Relaxed structures from a DFT study of Mo(N(CH3)2)3 adsorbed on Si-terminated tetragonal MoSi2(112) precovered with 14.5 Si per nm²

They can include metastable forms and reference structures, such as a clean host or a free molecule. Learned potentials proposed many of the starting structures, and made any amorphous part.

A slab (C6H18Mo33N3Si104), relaxed in rev-vdW-DF2 with the first 64 atoms held:
164
Lattice="12.8556 0 0 -0.0108 12.8556 0 0 0 27.5" pbc="T T F"
Si 0.033 0.033 6
Si 6.461 0.033 6
Si 3.244 3.247 6
Si 9.672 3.247 6
Si 0.028 6.461 6
Si 6.456 6.461 6
Si 3.239 9.675 6
Si 9.667 9.675 6
Si 4.03 0.817 6.673
Si 10.458 0.817 6.673
Si 0.814 4.031 6.673
Si 7.242 4.031 6.673
Si 4.025 7.245 6.673
Si 10.453 7.245 6.673
Si 0.808 10.459 6.673
Si 7.236 10.459 6.673
Mo 1.63 1.631 7.321
Mo 8.058 1.631 7.321
Mo 4.841 4.845 7.321
Mo 11.269 4.845 7.321
Mo 1.624 8.059 7.321
Mo 8.052 8.059 7.321
Mo 4.836 11.273 7.321
Mo 11.263 11.273 7.321
Si 5.657 2.445 7.968
Si 12.085 2.445 7.968
Si 2.44 5.659 7.968
Si 8.868 5.659 7.968
Si 5.652 8.873 7.968
Si 12.079 8.873 7.968
Si 2.435 12.087 7.968
Si 8.863 12.087 7.968
Si 0.015 0.015 8.641
Si 6.443 0.015 8.641
Si 3.226 3.229 8.641
Si 9.654 3.229 8.641
Si 0.01 6.443 8.641
Si 6.438 6.443 8.641
Si 3.221 9.657 8.641
Si 9.649 9.657 8.641
Mo 4.042 0.829 9.289
Mo 10.47 0.829 9.289
Mo 0.826 4.043 9.289
Mo 7.253 4.043 9.289
Mo 4.037 7.257 9.289
Mo 10.465 7.257 9.289
Mo 0.82 10.471 9.289
Mo 7.248 10.471 9.289
Si 1.642 1.643 9.937
Si 8.069 1.643 9.937
Si 4.853 4.857 9.937
Si 11.281 4.857 9.937
Si 1.636 8.071 9.937
Si 8.064 8.071 9.937
Si 4.847 11.285 9.937
Si 11.275 11.285 9.937
Si 5.639 2.427 10.609
Si 12.066 2.427 10.609
Si 2.422 5.641 10.609
Si 8.85 5.641 10.609
Si 5.633 8.855 10.609
Si 12.061 8.855 10.609
Si 2.417 12.069 10.609
Si 8.845 12.069 10.609
Mo 0.024 0.022 11.333
Mo 6.444 0.015 11.286
Mo 3.239 3.23 11.284
Mo 9.658 3.243 11.27
Mo 6.452 6.435 11.254
Mo 0.024 6.463 11.293
Mo 3.239 9.677 11.292
Mo 9.657 9.659 11.347
Si 7.287 4.016 11.81
Si 4.013 0.829 11.899
Si 10.467 0.86 11.902
Si 4.045 7.276 11.901
Si 10.467 7.285 11.923
Si 7.252 10.445 11.871
Si 0.845 10.455 11.935
Si 0.848 4.018 11.959
Si 8.039 1.631 12.528
Si 4.779 4.847 12.474
Si 1.66 8.04 12.53
Si 7.999 8 12.538
Si 1.659 1.64 12.595
Si 11.236 4.834 12.625
Si 4.844 11.202 12.628
Si 11.263 11.236 12.597
Mo 5.623 2.393 13.204
Mo 2.478 5.626 13.162
Mo 8.846 5.671 13.236
Mo 5.676 8.781 13.248
Mo 8.803 12.117 13.212
Mo 12.041 2.426 13.268
Mo 2.413 12.044 13.258
Mo 12.127 8.857 13.351
Si 6.507 0.027 13.818
Si 9.521 3.286 13.822
Si 0.097 6.262 13.829
Si 0.11 0.07 13.912
Si 3.287 3.385 14.012
Si 6.609 4.781 14.03
Si 9.615 9.836 13.984
Si 3.288 9.763 14.075
Si 4.527 6.739 14.363
Si 4.263 0.5 14.509
Si 10.636 0.491 14.505
Si 10.742 6.876 14.485
Si 7.168 10.399 14.501
Si 7.37 7.304 14.839
Si 0.79 10.543 14.791
Si 1.448 8.287 14.926
Si 1.397 2.213 15.03
Si 7.46 2.444 15.015
Si 12.842 4.056 15.243
Si 2.342 6.176 15.591
Si 8.307 0.331 15.668
Si 11.238 9.798 15.721
Si 2.2 0.091 15.832
Si 5.006 2.872 15.784
Si 10.852 2.889 15.808
Si 9.263 4.852 15.841
Si 4.814 9.148 15.77
Si 8.596 8.884 16.112
Si 6.103 5.789 16.219
Si 11.83 12.046 16.292
Si 6.144 12.362 16.323
Si 10.792 6.5 16.796
Si 4.244 7.097 16.884
Si 6.635 10.17 16.912
Si 4.293 0.861 16.979
Si 10.265 0.88 17.024
Si 7.28 3.889 17.028
Si 1.038 11.263 17.113
Si 12.819 5.321 17.395
Si 10.352 8.676 17.698
H 3.226 3.886 17.752
H 0.931 2.74 18.09
Mo 2.252 6.156 18.105
N 12.234 4.098 18.525
C 3.48 3.855 18.84
C 0.196 2.953 18.882
H 4.585 3.846 18.91
H 12.419 2.054 19.003
H 10.501 5.147 19.125
N 1.783 7.728 19.131
H 3.713 8.613 19.122
H 2.345 9.773 19.136
H 3.08 2.9 19.224
H 0.059 8.946 19.315
H 10.459 3.389 19.424
C 11.111 4.283 19.428
N 2.902 5.001 19.508
H 12.621 7.189 19.492
C 2.707 8.798 19.516
C 0.47 7.999 19.714
H 0.743 3.116 19.833
H 11.449 4.449 20.472
H 2.764 8.866 20.619
H 0.552 8.108 20.812
C 3.184 5.132 20.919
H 4.274 5.184 21.098
H 2.715 6.042 21.313
H 2.794 4.26 21.475

A slab (C6H18Mo33N3Si104), relaxed in rev-vdW-DF2 with the first 64 atoms held:
164
Lattice="12.8556 0 0 -0.0108 12.8556 0 0 0 27.5" pbc="T T F"
Si 0.033 0.033 6
Si 6.461 0.033 6
Si 3.244 3.247 6
Si 9.672 3.247 6
Si 0.028 6.461 6
Si 6.456 6.461 6
Si 3.239 9.675 6
Si 9.667 9.675 6
Si 4.03 0.817 6.673
Si 10.458 0.817 6.673
Si 0.814 4.031 6.673
Si 7.242 4.031 6.673
Si 4.025 7.245 6.673
Si 10.453 7.245 6.673
Si 0.808 10.459 6.673
Si 7.236 10.459 6.673
Mo 1.63 1.631 7.321
Mo 8.058 1.631 7.321
Mo 4.841 4.845 7.321
Mo 11.269 4.845 7.321
Mo 1.624 8.059 7.321
Mo 8.052 8.059 7.321
Mo 4.836 11.273 7.321
Mo 11.263 11.273 7.321
Si 5.657 2.445 7.968
Si 12.085 2.445 7.968
Si 2.44 5.659 7.968
Si 8.868 5.659 7.968
Si 5.652 8.873 7.968
Si 12.079 8.873 7.968
Si 2.435 12.087 7.968
Si 8.863 12.087 7.968
Si 0.015 0.015 8.641
Si 6.443 0.015 8.641
Si 3.226 3.229 8.641
Si 9.654 3.229 8.641
Si 0.01 6.443 8.641
Si 6.438 6.443 8.641
Si 3.221 9.657 8.641
Si 9.649 9.657 8.641
Mo 4.042 0.829 9.289
Mo 10.47 0.829 9.289
Mo 0.826 4.043 9.289
Mo 7.253 4.043 9.289
Mo 4.037 7.257 9.289
Mo 10.465 7.257 9.289
Mo 0.82 10.471 9.289
Mo 7.248 10.471 9.289
Si 1.642 1.643 9.937
Si 8.069 1.643 9.937
Si 4.853 4.857 9.937
Si 11.281 4.857 9.937
Si 1.636 8.071 9.937
Si 8.064 8.071 9.937
Si 4.847 11.285 9.937
Si 11.275 11.285 9.937
Si 5.639 2.427 10.609
Si 12.066 2.427 10.609
Si 2.422 5.641 10.609
Si 8.85 5.641 10.609
Si 5.633 8.855 10.609
Si 12.061 8.855 10.609
Si 2.417 12.069 10.609
Si 8.845 12.069 10.609
Mo 6.462 6.442 11.213
Mo 0.03 0.025 11.311
Mo 6.45 0.016 11.292
Mo 3.237 3.241 11.312
Mo 9.657 3.241 11.301
Mo 0.017 6.453 11.286
Mo 3.239 9.661 11.294
Mo 9.657 9.662 11.334
Si 4.037 0.841 11.915
Si 10.453 0.839 11.88
Si 0.839 4.026 11.902
Si 7.246 4.064 11.899
Si 4.055 7.247 11.921
Si 10.452 7.274 11.907
Si 0.841 10.456 11.915
Si 7.246 10.452 11.864
Si 8.039 1.625 12.52
Si 1.646 8.035 12.477
Si 7.992 8.003 12.485
Si 1.677 1.593 12.587
Si 4.816 4.844 12.56
Si 11.237 4.838 12.589
Si 4.847 11.217 12.621
Si 11.259 11.26 12.583
Mo 2.364 5.645 13.249
Mo 5.658 8.818 13.204
Mo 8.808 12.076 13.23
Mo 5.679 2.385 13.261
Mo 12.062 2.386 13.267
Mo 8.847 5.689 13.304
Mo 12.13 8.901 13.271
Mo 2.429 12.001 13.258
Si 6.536 0.027 13.848
Si 9.574 3.278 13.845
Si 12.711 6.467 13.812
Si 0.088 12.822 13.906
Si 3.184 3.352 14.017
Si 3.324 9.684 14.018
Si 9.585 9.739 13.978
Si 6.559 4.88 14.313
Si 4.669 6.666 14.381
Si 4.288 0.418 14.502
Si 10.676 0.473 14.47
Si 0.467 4.274 14.533
Si 7.122 10.397 14.503
Si 10.472 7.235 14.583
Si 7.224 7.315 14.672
Si 0.878 10.412 14.758
Si 1.56 8.009 14.888
Si 1.355 2.053 15.036
Si 7.597 2.343 15.051
Si 11.353 2.964 15.585
Si 11.274 10.008 15.59
Si 8.41 0.212 15.689
Si 4.724 2.864 15.735
Si 9.649 4.959 15.77
Si 4.796 8.989 15.802
Si 2.388 5.965 15.895
Si 2.268 12.828 15.866
Si 8.496 8.786 16.089
Si 12.015 12.104 16.392
Si 6.17 12.343 16.359
Si 5.756 4.884 16.564
Si 7.843 3.918 16.841
Si 10.609 8.091 16.832
Si 10.421 0.969 16.877
Si 0.44 4.415 16.867
Si 4.382 6.833 16.907
Si 6.593 10.111 16.928
Si 4.279 0.867 16.992
Si 1.19 11.063 17.088
Si 11.477 5.903 17.254
Mo 10.734 3.371 17.845
H 8.175 1.177 18.132
H 0.238 1.476 18.315
N 8.429 3.273 18.481
C 7.901 1.941 18.868
H 6.799 1.971 18.956
N 11.148 5.514 19.025
H 9.345 6.647 19.042
H 8.098 5.249 19.209
C 12.677 1.524 19.329
N 11.573 2.466 19.387
C 7.937 4.214 19.517
H 0.238 4.755 19.471
H 12.357 0.507 19.631
H 6.85 4.075 19.663
C 10.198 6.42 19.692
H 8.324 1.647 19.842
C 12.364 5.468 19.872
H 12.831 6.468 19.935
H 10.691 7.383 19.922
H 0.629 1.841 20.018
H 8.44 4.031 20.479
H 9.841 5.984 20.639
C 11.079 2.609 20.744
H 10.345 3.422 20.81
H 12.092 5.157 20.893
H 10.594 1.673 21.086
H 11.903 2.825 21.45

A slab (C6H18Mo33N3Si104), relaxed in rev-vdW-DF2 with the first 64 atoms held:
164
Lattice="12.8556 0 0 -0.0108 12.8556 0 0 0 27.5" pbc="T T F"
Si 0.033 0.033 6
Si 6.461 0.033 6
Si 3.244 3.247 6
Si 9.672 3.247 6
Si 0.028 6.461 6
Si 6.456 6.461 6
Si 3.239 9.675 6
Si 9.667 9.675 6
Si 4.03 0.817 6.673
Si 10.458 0.817 6.673
Si 0.814 4.031 6.673
Si 7.242 4.031 6.673
Si 4.025 7.245 6.673
Si 10.453 7.245 6.673
Si 0.808 10.459 6.673
Si 7.236 10.459 6.673
Mo 1.63 1.631 7.321
Mo 8.058 1.631 7.321
Mo 4.841 4.845 7.321
Mo 11.269 4.845 7.321
Mo 1.624 8.059 7.321
Mo 8.052 8.059 7.321
Mo 4.836 11.273 7.321
Mo 11.263 11.273 7.321
Si 5.657 2.445 7.968
Si 12.085 2.445 7.968
Si 2.44 5.659 7.968
Si 8.868 5.659 7.968
Si 5.652 8.873 7.968
Si 12.079 8.873 7.968
Si 2.435 12.087 7.968
Si 8.863 12.087 7.968
Si 0.015 0.015 8.641
Si 6.443 0.015 8.641
Si 3.226 3.229 8.641
Si 9.654 3.229 8.641
Si 0.01 6.443 8.641
Si 6.438 6.443 8.641
Si 3.221 9.657 8.641
Si 9.649 9.657 8.641
Mo 4.042 0.829 9.289
Mo 10.47 0.829 9.289
Mo 0.826 4.043 9.289
Mo 7.253 4.043 9.289
Mo 4.037 7.257 9.289
Mo 10.465 7.257 9.289
Mo 0.82 10.471 9.289
Mo 7.248 10.471 9.289
Si 1.642 1.643 9.937
Si 8.069 1.643 9.937
Si 4.853 4.857 9.937
Si 11.281 4.857 9.937
Si 1.636 8.071 9.937
Si 8.064 8.071 9.937
Si 4.847 11.285 9.937
Si 11.275 11.285 9.937
Si 5.639 2.427 10.609
Si 12.066 2.427 10.609
Si 2.422 5.641 10.609
Si 8.85 5.641 10.609
Si 5.633 8.855 10.609
Si 12.061 8.855 10.609
Si 2.417 12.069 10.609
Si 8.845 12.069 10.609
Mo 6.449 6.436 11.231
Mo 0.028 0.019 11.328
Mo 6.449 0.028 11.263
Mo 3.23 3.243 11.282
Mo 9.676 3.255 11.26
Mo 0.024 6.451 11.287
Mo 3.224 9.673 11.303
Mo 9.65 9.653 11.334
Si 4.023 0.843 11.889
Si 10.451 0.85 11.867
Si 0.849 4.029 11.927
Si 7.266 4.055 11.87
Si 4.053 7.256 11.903
Si 10.449 7.272 11.928
Si 7.244 10.443 11.864
Si 0.828 10.46 11.924
Si 1.665 1.623 12.54
Si 1.639 8.028 12.48
Si 7.976 7.985 12.53
Si 8.059 1.674 12.617
Si 4.82 4.836 12.563
Si 11.226 4.804 12.627
Si 4.845 11.238 12.633
Si 11.233 11.249 12.587
Mo 5.629 2.416 13.19
Mo 5.638 8.793 13.2
Mo 8.808 12.104 13.176
Mo 12.088 2.401 13.275
Mo 2.413 5.639 13.264
Mo 8.837 5.642 13.299
Mo 12.116 8.887 13.297
Mo 2.401 12.059 13.277
Si 6.53 0.046 13.811
Si 12.75 6.441 13.808
Si 0.033 0.01 13.899
Si 9.556 3.195 13.863
Si 3.33 3.31 14.01
Si 3.275 9.763 14.013
Si 9.502 9.823 13.96
Si 6.785 4.43 14.326
Si 4.305 0.525 14.433
Si 4.485 6.779 14.401
Si 7.007 10.546 14.435
Si 10.539 0.603 14.487
Si 0.474 4.251 14.607
Si 10.514 7.122 14.656
Si 0.816 10.5 14.742
Si 7.203 7.267 14.757
Si 1.469 8.119 14.876
Si 1.414 2.023 14.972
Si 6.955 2.153 15.453
Si 11.221 9.887 15.562
Si 11.192 2.903 15.728
Si 8.346 0.251 15.797
Si 9.477 4.778 15.768
Si 4.718 9.112 15.754
Si 2.22 6.093 15.899
Si 2.233 12.813 15.943
Si 8.507 8.807 16.021
Si 5.879 5.88 16.201
Si 11.899 12.069 16.242
Si 11.402 5.93 16.613
Si 4.368 0.8 16.714
Si 6.608 10.198 16.737
Si 4.477 3.35 16.776
Si 7.338 4.149 16.771
Si 10.378 0.931 16.962
Si 0.499 4.548 16.975
Si 4.07 7.171 17.012
Si 10.534 8.112 17.008
Si 1.018 11.099 17.106
Si 6.412 12.51 17.257
Mo 6.365 2.14 17.943
H 9.372 3.532 18.388
N 4.54 3.262 18.654
H 3.11 1.692 18.802
H 5.727 5.003 18.969
N 6.41 12.751 19.064
H 8.525 12.831 19.216
H 4.328 12.42 19.293
C 3.463 2.559 19.378
N 7.722 2.619 19.361
C 8.896 3.478 19.375
C 4.879 4.478 19.423
H 2.607 3.239 19.537
H 4.014 5.163 19.456
H 7.806 11.222 19.562
H 8.646 4.509 19.705
C 7.674 12.315 19.683
H 5.354 11.06 19.832
C 5.274 12.163 19.789
H 9.652 3.082 20.081
H 3.83 2.211 20.36
H 5.141 4.202 20.458
C 7.311 2.375 20.739
H 6.39 1.78 20.787
H 5.25 12.545 20.826
H 7.672 12.539 20.761
H 8.102 1.85 21.308
H 7.126 3.336 21.26

A slab (C6H18Mo33N3Si104), relaxed in rev-vdW-DF2 with the first 64 atoms held:
164
Lattice="12.8556 0 0 -0.0108 12.8556 0 0 0 27.5" pbc="T T F"
Si 0.033 0.033 6
Si 6.461 0.033 6
Si 3.244 3.247 6
Si 9.672 3.247 6
Si 0.028 6.461 6
Si 6.456 6.461 6
Si 3.239 9.675 6
Si 9.667 9.675 6
Si 4.03 0.817 6.673
Si 10.458 0.817 6.673
Si 0.814 4.031 6.673
Si 7.242 4.031 6.673
Si 4.025 7.245 6.673
Si 10.453 7.245 6.673
Si 0.808 10.459 6.673
Si 7.236 10.459 6.673
Mo 1.63 1.631 7.321
Mo 8.058 1.631 7.321
Mo 4.841 4.845 7.321
Mo 11.269 4.845 7.321
Mo 1.624 8.059 7.321
Mo 8.052 8.059 7.321
Mo 4.836 11.273 7.321
Mo 11.263 11.273 7.321
Si 5.657 2.445 7.968
Si 12.085 2.445 7.968
Si 2.44 5.659 7.968
Si 8.868 5.659 7.968
Si 5.652 8.873 7.968
Si 12.079 8.873 7.968
Si 2.435 12.087 7.968
Si 8.863 12.087 7.968
Si 0.015 0.015 8.641
Si 6.443 0.015 8.641
Si 3.226 3.229 8.641
Si 9.654 3.229 8.641
Si 0.01 6.443 8.641
Si 6.438 6.443 8.641
Si 3.221 9.657 8.641
Si 9.649 9.657 8.641
Mo 4.042 0.829 9.289
Mo 10.47 0.829 9.289
Mo 0.826 4.043 9.289
Mo 7.253 4.043 9.289
Mo 4.037 7.257 9.289
Mo 10.465 7.257 9.289
Mo 0.82 10.471 9.289
Mo 7.248 10.471 9.289
Si 1.642 1.643 9.937
Si 8.069 1.643 9.937
Si 4.853 4.857 9.937
Si 11.281 4.857 9.937
Si 1.636 8.071 9.937
Si 8.064 8.071 9.937
Si 4.847 11.285 9.937
Si 11.275 11.285 9.937
Si 5.639 2.427 10.609
Si 12.066 2.427 10.609
Si 2.422 5.641 10.609
Si 8.85 5.641 10.609
Si 5.633 8.855 10.609
Si 12.061 8.855 10.609
Si 2.417 12.069 10.609
Si 8.845 12.069 10.609
Mo 6.455 6.442 11.22
Mo 0.031 0.026 11.323
Mo 6.449 0.011 11.288
Mo 3.229 3.245 11.293
Mo 9.657 3.248 11.282
Mo 0.021 6.453 11.283
Mo 3.241 9.656 11.301
Mo 9.666 9.658 11.326
Si 4.029 0.844 11.909
Si 10.461 0.849 11.883
Si 0.846 4.026 11.915
Si 7.255 4.064 11.911
Si 4.065 7.247 11.936
Si 10.453 7.281 11.938
Si 7.255 10.443 11.861
Si 0.839 10.459 11.916
Si 8.044 1.633 12.499
Si 4.789 4.827 12.544
Si 1.649 8.029 12.465
Si 8.001 7.991 12.51
Si 1.676 1.617 12.589
Si 11.235 4.825 12.593
Si 4.855 11.208 12.623
Si 11.261 11.262 12.581
Mo 5.652 2.374 13.221
Mo 5.683 8.786 13.215
Mo 2.422 12.013 13.243
Mo 8.824 12.08 13.196
Mo 12.059 2.403 13.267
Mo 2.36 5.651 13.272
Mo 8.854 5.677 13.299
Mo 12.143 8.902 13.267
Si 6.538 0.03 13.839
Si 12.744 6.482 13.791
Si 0.113 0.025 13.919
Si 9.603 3.245 13.853
Si 3.33 9.707 14.017
Si 9.614 9.791 13.957
Si 3.238 3.379 14.078
Si 6.581 4.8 14.27
Si 4.703 6.615 14.375
Si 7.164 10.404 14.448
Si 4.279 0.449 14.5
Si 10.648 0.502 14.488
Si 0.403 4.285 14.553
Si 10.546 7.066 14.639
Si 0.894 10.424 14.719
Si 7.28 7.276 14.791
Si 7.624 2.245 14.946
Si 1.557 8.022 14.873
Si 1.341 2.112 15.06
Si 11.324 9.962 15.576
Si 8.418 0.168 15.717
Si 4.822 2.806 15.782
Si 11.236 2.938 15.766
Si 9.455 4.842 15.773
Si 4.759 9.053 15.792
Si 2.241 12.846 15.834
Si 2.181 5.952 15.935
Si 8.579 8.86 15.993
Si 12.04 12.104 16.3
Si 6.138 12.347 16.311
Si 6.843 3.903 16.441
Si 4.276 6.886 16.734
Si 10.614 8.037 16.84
Si 6.621 10.139 16.837
Si 10.436 0.912 16.943
Si 0.216 4.502 16.879
Si 4.248 0.815 16.992
Si 6.575 6.312 16.971
Si 1.193 11.067 17.057
Si 11.017 5.801 17.398
H 7.291 1.879 17.981
Mo 8.431 4.953 18.02
N 7.125 6.601 18.749
H 8.399 8.297 18.668
C 7.31 2.171 19.039
H 11.027 3.283 18.975
N 10.515 5.348 19.126
N 8.048 3.41 19.231
H 5.689 5.125 19.319
C 7.616 7.87 19.305
H 6.261 2.261 19.394
H 6.791 8.6 19.389
H 7.784 1.346 19.606
C 11.203 4.141 19.64
H 12.292 4.313 19.715
C 6.108 6.068 19.692
H 10.281 7.377 19.698
H 5.289 6.799 19.809
C 10.662 6.435 20.11
H 8.027 7.696 20.313
H 11.725 6.582 20.378
H 10.824 3.893 20.641
C 8.256 3.606 20.662
H 6.57 5.894 20.678
H 8.729 4.574 20.873
H 10.111 6.196 21.036
H 8.879 2.802 21.097
H 7.283 3.586 21.192
